Relaxed structures from a DFT study of La on Hf's site in HfZrO4 (Pc)

They can include metastable forms and reference structures, such as a clean host or a free molecule. Learned potentials proposed many of the starting structures, and made any amorphous part.

A periodic cell (Hf23LaO96Zr24, charge -1), relaxed in HSE06:
144
Lattice="-5.2703 -10.0914 5.0721 -5.2277 5.0457 -10.1443 5.2845 -5.0457 -10.1443" pbc="T T T"
Zr -0.129 -1.141 -17.798
O -1.494 -4.996 -16.541
O -1.382 0.334 -16.493
O -0.766 -1.96 -16.077
Hf -2.448 -6.269 -15.189
La 0.118 -3.789 -15.174
Hf -2.43 -1.113 -15.248
O -1.192 0.19 -13.954
O -3.835 -5.245 -13.946
O -3.803 -0.175 -13.937
O -1.294 -5.007 -13.828
O -1.816 -2.25 -13.507
O -4.534 -7.917 -13.418
O -1.886 -7.312 -13.41
O -4.499 -2.867 -13.407
O 0.807 -2.836 -13.102
Zr -2.762 -8.934 -12.671
Zr -5.376 -6.226 -12.668
Zr -2.753 -3.887 -12.675
Zr -2.759 1.192 -12.673
Zr -0.119 -6.263 -12.634
Zr 2.523 -3.87 -12.623
Zr -0.144 -1.155 -12.638
O -4.018 -10.25 -11.42
O -1.363 -9.896 -11.409
O -3.995 -5.225 -11.399
O 1.245 -5.242 -11.357
O 3.896 -4.876 -11.398
O -1.374 -4.85 -11.354
O -4.007 -0.181 -11.411
O -1.388 0.187 -11.398
O -3.319 -7.896 -10.858
O -3.313 -2.85 -10.867
O -5.931 -2.183 -10.866
O -3.319 2.187 -10.864
O -5.918 -7.186 -10.825
O -0.694 -7.238 -10.833
O -0.695 -2.164 -10.823
O 1.995 -2.911 -10.716
Hf -5.065 -8.912 -10.151
Hf -2.4 -11.247 -10.145
Hf 0.21 -8.929 -10.145
Hf -2.429 -6.217 -10.122
Hf 2.814 -6.224 -10.142
Hf -5.049 -3.866 -10.136
Hf 0.196 -3.865 -10.131
Hf -2.439 -1.172 -10.123
Hf -5.06 1.176 -10.138
O -3.821 -10.285 -8.882
O -1.178 -9.894 -8.869
O -3.807 -5.223 -8.87
O 1.429 -5.24 -8.854
O -6.429 -4.866 -8.879
O -1.184 -4.86 -8.851
O 4.05 -4.841 -8.899
O -3.824 -0.167 -8.903
O -6.436 0.179 -8.884
O -1.179 0.177 -8.876
O 3.332 -7.232 -8.376
O -7.152 -2.205 -8.363
O -1.893 -12.276 -8.347
O -4.541 -7.928 -8.322
O 0.703 -7.923 -8.337
O -7.17 -7.211 -8.328
O -1.921 -7.215 -8.312
O -4.533 -2.876 -8.324
O 0.686 -2.871 -8.3
O -1.927 -2.163 -8.311
O -4.545 2.183 -8.329
Zr -0.147 -11.28 -7.604
Zr -2.772 -8.917 -7.602
Zr 2.468 -8.913 -7.612
Zr -5.39 -6.23 -7.609
Zr -0.141 -6.227 -7.601
Zr -8.016 -3.876 -7.617
Zr -2.764 -3.858 -7.58
Zr 2.467 -3.836 -7.622
Zr -5.396 -1.189 -7.593
Zr -0.142 -1.169 -7.59
Zr -2.759 1.178 -7.609
O -3.91 -0.3 -6.393
O -4.018 -10.281 -6.316
O 1.182 -10.272 -6.325
O -1.41 -9.91 -6.33
O -9.271 -5.243 -6.344
O -4.02 -5.246 -6.329
O 1.23 -5.218 -6.325
O -6.643 -4.866 -6.336
O -1.388 -4.863 -6.322
O -1.352 0.217 -6.324
O -3.208 2.272 -5.896
O -0.708 -12.285 -5.794
O -3.328 -7.912 -5.782
O 1.932 -7.903 -5.797
O -5.954 -7.244 -5.808
O -0.7 -7.232 -5.788
O -8.596 -2.88 -5.808
O 1.91 -2.84 -5.781
O -5.95 -2.203 -5.773
O -0.71 -2.178 -5.788
O -3.31 -2.903 -5.741
Hf 0.188 -13.971 -5.086
Hf -5.066 -8.914 -5.059
Hf 0.184 -8.916 -5.069
Hf -7.682 -6.228 -5.075
Hf -2.436 -6.224 -5.068
Hf -5.066 -3.88 -5.058
Hf 0.179 -3.855 -5.065
Hf -2.446 -1.161 -5.066
Hf -2.438 -11.264 -5.049
O -3.826 -10.275 -3.798
O -1.199 -9.901 -3.803
O -9.074 -5.222 -3.831
O -3.814 -5.247 -3.801
O -6.441 -4.894 -3.809
O -1.19 -4.873 -3.806
O -1.177 0.174 -3.803
O -3.763 -0.251 -3.699
O -4.539 -7.922 -3.261
O -7.144 -7.239 -3.297
O -1.911 -7.225 -3.261
O 0.71 -2.87 -3.262
O -1.899 -2.203 -3.256
O -1.927 -12.227 -3.215
O -4.557 -2.904 -3.236
Zr -2.771 -8.912 -2.528
Zr -5.394 -6.235 -2.53
Zr -0.144 -6.227 -2.533
Zr -2.773 -3.87 -2.536
Zr -0.153 -1.187 -2.534
O -4.019 -10.274 -1.261
O -1.392 -9.889 -1.259
O -4.017 -5.236 -1.26
O -1.4 -4.862 -1.263
O -3.326 -7.911 -0.721
O -5.908 -7.192 -0.696
O -3.355 -2.862 -0.726
O -0.721 -2.186 -0.719
Hf -2.447 -11.261 -0.002
Hf -5.077 -8.911 0.005
Hf -2.443 -6.225 0.002
O -3.827 -10.272 1.259
O -3.839 -5.239 1.266
O -4.557 -7.922 1.821

A periodic cell (Hf23LaO96Zr24, charge -1), relaxed in DD-r2SCAN (20.5% exact exchange):
144
Lattice="-5.2573 -10.0683 5.0593 -5.2122 5.0342 -10.1186 5.2723 -5.0342 -10.1186" pbc="T T T"
Zr -0.127 -1.134 -17.756
O -1.486 -4.985 -16.504
O -1.368 0.342 -16.458
O -0.753 -1.937 -16.023
Hf -2.442 -6.251 -15.153
Hf -2.424 -1.105 -15.213
La 0.118 -3.777 -15.141
O -3.831 -5.24 -13.916
O -3.8 -0.182 -13.907
O -1.197 0.2 -13.925
O -1.297 -4.99 -13.8
O -1.816 -2.234 -13.467
O -4.529 -7.91 -13.376
O -1.887 -7.283 -13.366
O -4.494 -2.87 -13.365
O 0.791 -2.847 -13.046
Zr -2.751 -8.916 -12.643
Zr -5.359 -6.21 -12.637
Zr -0.117 -6.245 -12.606
Zr -2.744 -3.878 -12.646
Zr 2.52 -3.863 -12.593
Zr -0.142 -1.15 -12.609
Zr -2.75 1.189 -12.644
O -3.996 -10.229 -11.393
O -1.349 -9.869 -11.383
O -3.976 -5.216 -11.372
O 3.895 -4.862 -11.372
O -3.987 -0.184 -11.384
O -1.375 0.192 -11.372
O 1.252 -5.234 -11.331
O -1.362 -4.835 -11.33
O -3.306 -7.882 -10.818
O -5.897 -7.164 -10.783
O -0.687 -7.216 -10.794
O -3.3 -2.847 -10.829
O -5.911 -2.173 -10.829
O -0.69 -2.151 -10.781
O -3.306 2.178 -10.823
O 1.997 -2.91 -10.673
Hf -2.394 -11.216 -10.123
Hf -5.051 -8.893 -10.128
Hf 0.21 -8.91 -10.123
Hf -2.422 -6.2 -10.1
Hf 2.807 -6.207 -10.119
Hf -5.036 -3.859 -10.113
Hf 0.196 -3.856 -10.11
Hf -2.433 -1.166 -10.1
Hf -5.047 1.172 -10.115
O -3.821 -10.272 -8.865
O -1.184 -9.863 -8.852
O -3.804 -5.218 -8.853
O -6.419 -4.847 -8.862
O 4.031 -4.821 -8.884
O -3.823 -0.174 -8.885
O -6.429 0.187 -8.868
O -1.184 0.186 -8.859
O 1.417 -5.235 -8.839
O -1.188 -4.84 -8.836
O -1.898 -12.235 -8.317
O -4.538 -7.923 -8.292
O 0.693 -7.916 -8.307
O -7.16 -7.182 -8.297
O -1.925 -7.187 -8.282
O 3.315 -7.201 -8.343
O -4.529 -2.881 -8.294
O 0.674 -2.875 -8.271
O -7.141 -2.19 -8.336
O -1.931 -2.145 -8.281
O -4.543 2.166 -8.294
Zr -0.146 -11.252 -7.588
Zr -2.763 -8.898 -7.586
Zr 2.461 -8.895 -7.597
Zr -5.375 -6.214 -7.594
Zr -0.14 -6.21 -7.587
Zr -7.993 -3.868 -7.6
Zr -2.755 -3.85 -7.564
Zr 2.46 -3.828 -7.61
Zr -5.382 -1.185 -7.578
Zr -0.141 -1.163 -7.575
Zr -2.75 1.174 -7.593
O -3.891 -0.305 -6.38
O -3.999 -10.261 -6.302
O 1.186 -10.252 -6.311
O -1.398 -9.883 -6.316
O -9.237 -5.235 -6.33
O -4.001 -5.237 -6.316
O 1.234 -5.208 -6.314
O -6.617 -4.85 -6.322
O -1.376 -4.848 -6.309
O -1.34 0.221 -6.311
O -3.188 2.262 -5.87
O -0.702 -12.252 -5.768
O -3.316 -7.898 -5.757
O 1.935 -7.888 -5.771
O -5.935 -7.223 -5.783
O -0.694 -7.21 -5.763
O -8.57 -2.878 -5.783
O 1.909 -2.838 -5.756
O -0.704 -2.168 -5.763
O -3.296 -2.901 -5.713
O -5.931 -2.193 -5.748
Hf 0.188 -13.94 -5.076
Hf 0.184 -8.897 -5.059
Hf -7.662 -6.21 -5.065
Hf -2.431 -6.207 -5.059
Hf 0.178 -3.848 -5.056
Hf -2.439 -1.157 -5.055
Hf -2.432 -11.235 -5.039
Hf -5.054 -8.895 -5.049
Hf -5.053 -3.873 -5.048
O -3.824 -10.258 -3.794
O -1.203 -9.87 -3.799
O -9.058 -5.217 -3.827
O -3.813 -5.243 -3.797
O -6.433 -4.873 -3.804
O -1.196 -4.853 -3.802
O -1.183 0.182 -3.799
O -3.76 -0.259 -3.695
O -7.134 -7.21 -3.28
O -1.931 -12.186 -3.197
O -4.536 -7.915 -3.245
O -1.915 -7.197 -3.245
O -4.554 -2.909 -3.219
O 0.7 -2.875 -3.246
O -1.9 -2.187 -3.238
Zr -2.764 -8.893 -2.525
Zr -5.38 -6.219 -2.527
Zr -0.143 -6.21 -2.529
Zr -2.765 -3.863 -2.534
Zr -0.151 -1.182 -2.531
O -4.002 -10.254 -1.26
O -1.382 -9.862 -1.258
O -3.998 -5.227 -1.26
O -1.388 -4.846 -1.263
O -3.315 -7.897 -0.708
O -5.888 -7.168 -0.681
O -3.342 -2.86 -0.712
O -0.716 -2.175 -0.703
Hf -2.442 -11.233 -0.005
Hf -5.065 -8.891 0.002
Hf -2.439 -6.208 -0.002
O -3.827 -10.256 1.251
O -3.839 -5.235 1.257
O -4.556 -7.915 1.826

A periodic cell (Hf23LaO96Zr24, charge -1), relaxed in r2SCAN:
144
Lattice="-5.2808 -10.1022 5.078 -5.2348 5.0511 -10.1561 5.2962 -5.0511 -10.1561" pbc="T T T"
Zr -0.126 -1.138 -17.825
O -1.494 -5.002 -16.562
O -1.377 0.345 -16.515
O -0.757 -1.947 -16.083
Hf -2.433 -1.108 -15.273
Hf -2.451 -6.273 -15.211
La 0.122 -3.79 -15.198
O -3.842 -5.26 -13.967
O -3.812 -0.186 -13.958
O -1.198 0.203 -13.978
O -1.297 -5.005 -13.85
O -1.828 -2.239 -13.518
O -4.552 -7.94 -13.426
O -1.9 -7.305 -13.415
O -4.517 -2.882 -13.415
O 0.793 -2.858 -13.094
Zr -2.762 -8.947 -12.692
Zr -0.116 -6.268 -12.653
Zr -5.38 -6.232 -12.686
Zr -2.755 -3.89 -12.695
Zr -0.142 -1.152 -12.657
Zr -2.761 1.193 -12.694
Zr 2.533 -3.875 -12.642
O -4.018 -10.264 -11.432
O -1.358 -9.901 -11.421
O 1.255 -5.252 -11.37
O -3.997 -5.234 -11.41
O 3.91 -4.878 -11.412
O -1.37 -4.85 -11.368
O -4.007 -0.185 -11.423
O -1.384 0.192 -11.412
O -3.321 -7.906 -10.856
O -3.315 -2.853 -10.867
O -5.937 -2.183 -10.866
O -3.321 2.188 -10.862
O -5.923 -7.19 -10.821
O -0.69 -7.242 -10.831
O -0.693 -2.162 -10.819
O 2.005 -2.916 -10.71
Hf -2.403 -11.254 -10.162
Hf -5.072 -8.923 -10.168
Hf 0.213 -8.94 -10.162
Hf 2.821 -6.228 -10.16
Hf -5.057 -3.872 -10.153
Hf -5.067 1.176 -10.155
Hf -2.432 -6.221 -10.14
Hf 0.198 -3.869 -10.15
Hf -2.442 -1.17 -10.14
O -3.833 -10.31 -8.897
O -1.184 -9.894 -8.884
O 1.428 -5.256 -8.872
O -3.816 -5.238 -8.885
O -6.442 -4.861 -8.895
O -1.189 -4.853 -8.867
O 4.053 -4.834 -8.917
O -3.835 -0.177 -8.918
O -6.452 0.191 -8.899
O -1.184 0.189 -8.893
O 3.326 -7.223 -8.376
O -7.176 -2.195 -8.367
O -1.91 -12.275 -8.349
O -4.561 -7.952 -8.323
O 0.693 -7.945 -8.338
O -7.195 -7.204 -8.328
O -1.936 -7.209 -8.314
O -4.553 -2.892 -8.325
O 0.674 -2.887 -8.301
O -1.943 -2.15 -8.312
O -4.566 2.171 -8.326
Zr -0.145 -11.289 -7.618
Zr -2.774 -8.928 -7.617
Zr 2.474 -8.923 -7.627
Zr -5.397 -6.235 -7.625
Zr -0.14 -6.232 -7.617
Zr -8.027 -3.882 -7.631
Zr -2.766 -3.862 -7.594
Zr 2.472 -3.841 -7.642
Zr -5.404 -1.188 -7.608
Zr -0.139 -1.167 -7.605
Zr -2.761 1.178 -7.626
O -9.281 -5.253 -6.351
O -3.908 -0.31 -6.401
O -4.019 -10.297 -6.322
O 1.189 -10.287 -6.33
O -1.407 -9.915 -6.336
O -4.021 -5.256 -6.336
O 1.238 -5.226 -6.334
O -6.649 -4.866 -6.343
O -1.385 -4.864 -6.329
O -1.348 0.223 -6.332
O -3.204 2.274 -5.893
O -0.706 -12.297 -5.788
O -3.33 -7.922 -5.776
O 1.943 -7.912 -5.79
O -5.961 -7.25 -5.803
O -0.697 -7.237 -5.782
O -8.608 -2.885 -5.803
O 1.917 -2.844 -5.775
O -5.957 -2.203 -5.766
O -0.708 -2.178 -5.782
O -3.31 -2.91 -5.731
Hf 0.19 -13.988 -5.097
Hf -2.441 -11.273 -5.059
Hf -5.074 -8.925 -5.071
Hf 0.186 -8.926 -5.08
Hf -7.694 -6.232 -5.087
Hf -2.44 -6.228 -5.08
Hf -5.074 -3.886 -5.069
Hf 0.18 -3.861 -5.077
Hf -2.448 -1.16 -5.077
O -3.836 -10.295 -3.807
O -1.203 -9.901 -3.812
O -3.825 -5.263 -3.811
O -9.093 -5.237 -3.841
O -6.456 -4.887 -3.818
O -1.196 -4.867 -3.816
O -1.183 0.185 -3.813
O -3.771 -0.261 -3.71
O -4.56 -7.944 -3.258
O -7.17 -7.232 -3.293
O -1.927 -7.219 -3.257
O 0.699 -2.887 -3.259
O -1.942 -12.225 -3.209
O -4.578 -2.921 -3.231
O -1.913 -2.192 -3.25
Zr -2.775 -8.923 -2.537
Zr -5.402 -6.24 -2.538
Zr -0.143 -6.231 -2.541
Zr -2.777 -3.876 -2.546
Zr -0.151 -1.186 -2.543
O -4.022 -10.288 -1.261
O -1.391 -9.894 -1.26
O -4.019 -5.245 -1.261
O -1.397 -4.862 -1.264
O -3.33 -7.92 -0.71
O -5.915 -7.196 -0.682
O -3.358 -2.867 -0.713
O -0.719 -2.185 -0.703
Hf -2.452 -11.271 -0.008
Hf -5.086 -8.921 -0.001
Hf -2.448 -6.229 -0.004
O -3.84 -10.293 1.255
O -3.851 -5.255 1.263
O -4.58 -7.944 1.832
